Relaxed structures from a DFT study of a single Cu adatom on two layers of pseudomorphic Zn on Cu(111)

They can include metastable forms and reference structures, such as a clean host or a free molecule. Learned potentials proposed many of the starting structures, and made any amorphous part.

A clean slab (Cu48Zn32), relaxed in r2SCAN+rVV10 with the first 32 atoms held:
80
Lattice="10.0709 0 0 5.0354 8.7217 0 0 0 23.7" pbc="T T F"
Cu 1.259 0.727 2
Cu 3.777 0.727 2
Cu 6.294 0.727 2
Cu 8.812 0.727 2
Cu 2.518 2.907 2
Cu 5.035 2.907 2
Cu 7.553 2.907 2
Cu 10.071 2.907 2
Cu 3.777 5.088 2
Cu 6.294 5.088 2
Cu 8.812 5.088 2
Cu 11.33 5.088 2
Cu 5.035 7.268 2
Cu 7.553 7.268 2
Cu 10.071 7.268 2
Cu 12.589 7.268 2
Cu 2.518 1.454 4.056
Cu 5.035 1.454 4.056
Cu 7.553 1.454 4.056
Cu 10.071 1.454 4.056
Cu 3.777 3.634 4.056
Cu 6.294 3.634 4.056
Cu 8.812 3.634 4.056
Cu 11.33 3.634 4.056
Cu 5.035 5.814 4.056
Cu 7.553 5.814 4.056
Cu 10.071 5.814 4.056
Cu 12.589 5.814 4.056
Cu 6.294 7.995 4.056
Cu 8.812 7.995 4.056
Cu 11.33 7.995 4.056
Cu 13.848 7.995 4.056
Cu 0 0 6.104
Cu 2.518 0 6.104
Cu 5.035 0 6.104
Cu 7.553 0 6.104
Cu 1.259 2.18 6.104
Cu 3.777 2.18 6.104
Cu 6.294 2.18 6.104
Cu 8.812 2.18 6.104
Cu 2.518 4.361 6.104
Cu 5.035 4.361 6.104
Cu 7.553 4.361 6.104
Cu 10.071 4.361 6.104
Cu 3.777 6.541 6.104
Cu 6.294 6.541 6.104
Cu 8.812 6.541 6.104
Cu 11.33 6.541 6.104
Zn 1.259 0.727 8.274
Zn 3.777 0.727 8.274
Zn 6.294 0.727 8.274
Zn 8.812 0.727 8.274
Zn 2.518 2.907 8.274
Zn 5.035 2.907 8.274
Zn 7.553 2.907 8.274
Zn 10.071 2.907 8.274
Zn 3.777 5.088 8.274
Zn 6.294 5.088 8.274
Zn 8.812 5.088 8.274
Zn 11.33 5.088 8.274
Zn 5.035 7.268 8.274
Zn 7.553 7.268 8.274
Zn 10.071 7.268 8.274
Zn 12.589 7.268 8.274
Zn 2.518 1.454 10.732
Zn 5.035 1.454 10.732
Zn 7.553 1.454 10.732
Zn 10.071 1.454 10.732
Zn 3.777 3.634 10.732
Zn 6.294 3.634 10.732
Zn 8.812 3.634 10.732
Zn 11.33 3.634 10.732
Zn 5.035 5.814 10.732
Zn 7.553 5.814 10.732
Zn 10.071 5.814 10.732
Zn 12.589 5.814 10.732
Zn 6.294 7.995 10.732
Zn 8.812 7.995 10.732
Zn 11.33 7.995 10.732
Zn 13.848 7.995 10.732

A clean slab (Cu48Zn32), relaxed in PBEsol with the first 32 atoms held:
80
Lattice="10.08 0 0 5.04 8.7295 0 0 0 23.7213" pbc="T T F"
Cu 1.26 0.727 2.002
Cu 3.78 0.727 2.002
Cu 6.3 0.727 2.002
Cu 8.82 0.727 2.002
Cu 2.52 2.91 2.002
Cu 5.04 2.91 2.002
Cu 7.56 2.91 2.002
Cu 10.08 2.91 2.002
Cu 3.78 5.092 2.002
Cu 6.3 5.092 2.002
Cu 8.82 5.092 2.002
Cu 11.34 5.092 2.002
Cu 5.04 7.275 2.002
Cu 7.56 7.275 2.002
Cu 10.08 7.275 2.002
Cu 12.6 7.275 2.002
Cu 2.52 1.455 4.059
Cu 5.04 1.455 4.059
Cu 7.56 1.455 4.059
Cu 10.08 1.455 4.059
Cu 3.78 3.637 4.059
Cu 6.3 3.637 4.059
Cu 8.82 3.637 4.059
Cu 11.34 3.637 4.059
Cu 5.04 5.82 4.059
Cu 7.56 5.82 4.059
Cu 10.08 5.82 4.059
Cu 12.6 5.82 4.059
Cu 6.3 8.002 4.059
Cu 8.82 8.002 4.059
Cu 11.34 8.002 4.059
Cu 13.86 8.002 4.059
Cu 0 0 6.109
Cu 2.52 0 6.109
Cu 5.04 0 6.109
Cu 7.56 0 6.109
Cu 1.26 2.182 6.109
Cu 3.78 2.182 6.109
Cu 6.3 2.182 6.109
Cu 8.82 2.182 6.109
Cu 2.52 4.365 6.109
Cu 5.04 4.365 6.109
Cu 7.56 4.365 6.109
Cu 10.08 4.365 6.109
Cu 3.78 6.547 6.109
Cu 6.3 6.547 6.109
Cu 8.82 6.547 6.109
Cu 11.34 6.547 6.109
Zn 1.26 0.727 8.28
Zn 3.78 0.727 8.28
Zn 6.3 0.727 8.28
Zn 8.82 0.727 8.28
Zn 2.52 2.91 8.28
Zn 5.04 2.91 8.28
Zn 7.56 2.91 8.28
Zn 10.08 2.91 8.28
Zn 3.78 5.092 8.28
Zn 6.3 5.092 8.28
Zn 8.82 5.092 8.28
Zn 11.34 5.092 8.28
Zn 5.04 7.275 8.28
Zn 7.56 7.275 8.28
Zn 10.08 7.275 8.28
Zn 12.6 7.275 8.28
Zn 2.52 1.455 10.729
Zn 5.04 1.455 10.729
Zn 7.56 1.455 10.729
Zn 10.08 1.455 10.729
Zn 3.78 3.637 10.729
Zn 6.3 3.637 10.729
Zn 8.82 3.637 10.729
Zn 11.34 3.637 10.729
Zn 5.04 5.82 10.729
Zn 7.56 5.82 10.729
Zn 10.08 5.82 10.729
Zn 12.6 5.82 10.729
Zn 6.3 8.002 10.729
Zn 8.82 8.002 10.729
Zn 11.34 8.002 10.729
Zn 13.86 8.002 10.729

A clean slab (Cu48Zn32), relaxed in RPBE with the first 32 atoms held:
80
Lattice="10.3891 0 0 5.1946 8.9972 0 0 0 24.4489" pbc="T T F"
Cu 1.299 0.75 2.063
Cu 3.896 0.75 2.063
Cu 6.493 0.75 2.063
Cu 9.091 0.75 2.063
Cu 2.597 2.999 2.063
Cu 5.195 2.999 2.063
Cu 7.792 2.999 2.063
Cu 10.389 2.999 2.063
Cu 3.896 5.248 2.063
Cu 6.493 5.248 2.063
Cu 9.091 5.248 2.063
Cu 11.688 5.248 2.063
Cu 5.195 7.498 2.063
Cu 7.792 7.498 2.063
Cu 10.389 7.498 2.063
Cu 12.986 7.498 2.063
Cu 2.597 1.5 4.184
Cu 5.195 1.5 4.184
Cu 7.792 1.5 4.184
Cu 10.389 1.5 4.184
Cu 3.896 3.749 4.184
Cu 6.493 3.749 4.184
Cu 9.091 3.749 4.184
Cu 11.688 3.749 4.184
Cu 5.195 5.998 4.184
Cu 7.792 5.998 4.184
Cu 10.389 5.998 4.184
Cu 12.986 5.998 4.184
Cu 6.493 8.248 4.184
Cu 9.091 8.248 4.184
Cu 11.688 8.248 4.184
Cu 14.285 8.248 4.184
Cu 0 0 6.296
Cu 2.597 0 6.296
Cu 5.195 0 6.296
Cu 7.792 0 6.296
Cu 1.299 2.249 6.296
Cu 3.896 2.249 6.296
Cu 6.493 2.249 6.296
Cu 9.091 2.249 6.296
Cu 2.597 4.499 6.296
Cu 5.195 4.499 6.296
Cu 7.792 4.499 6.296
Cu 10.389 4.499 6.296
Cu 3.896 6.748 6.296
Cu 6.493 6.748 6.296
Cu 9.091 6.748 6.296
Cu 11.688 6.748 6.296
Zn 1.299 0.75 8.551
Zn 3.896 0.75 8.551
Zn 6.493 0.75 8.551
Zn 9.091 0.75 8.551
Zn 2.597 2.999 8.551
Zn 5.195 2.999 8.551
Zn 7.792 2.999 8.551
Zn 10.389 2.999 8.551
Zn 3.896 5.248 8.551
Zn 6.493 5.248 8.551
Zn 9.091 5.248 8.551
Zn 11.688 5.248 8.551
Zn 5.195 7.498 8.551
Zn 7.792 7.498 8.551
Zn 10.389 7.498 8.551
Zn 12.986 7.498 8.551
Zn 2.597 1.5 11.128
Zn 5.195 1.5 11.128
Zn 7.792 1.5 11.128
Zn 10.389 1.5 11.128
Zn 3.896 3.749 11.128
Zn 6.493 3.749 11.128
Zn 9.091 3.749 11.128
Zn 11.688 3.749 11.128
Zn 5.195 5.998 11.128
Zn 7.792 5.998 11.128
Zn 10.389 5.998 11.128
Zn 12.986 5.998 11.128
Zn 6.493 8.248 11.128
Zn 9.091 8.248 11.128
Zn 11.688 8.248 11.128
Zn 14.285 8.248 11.128
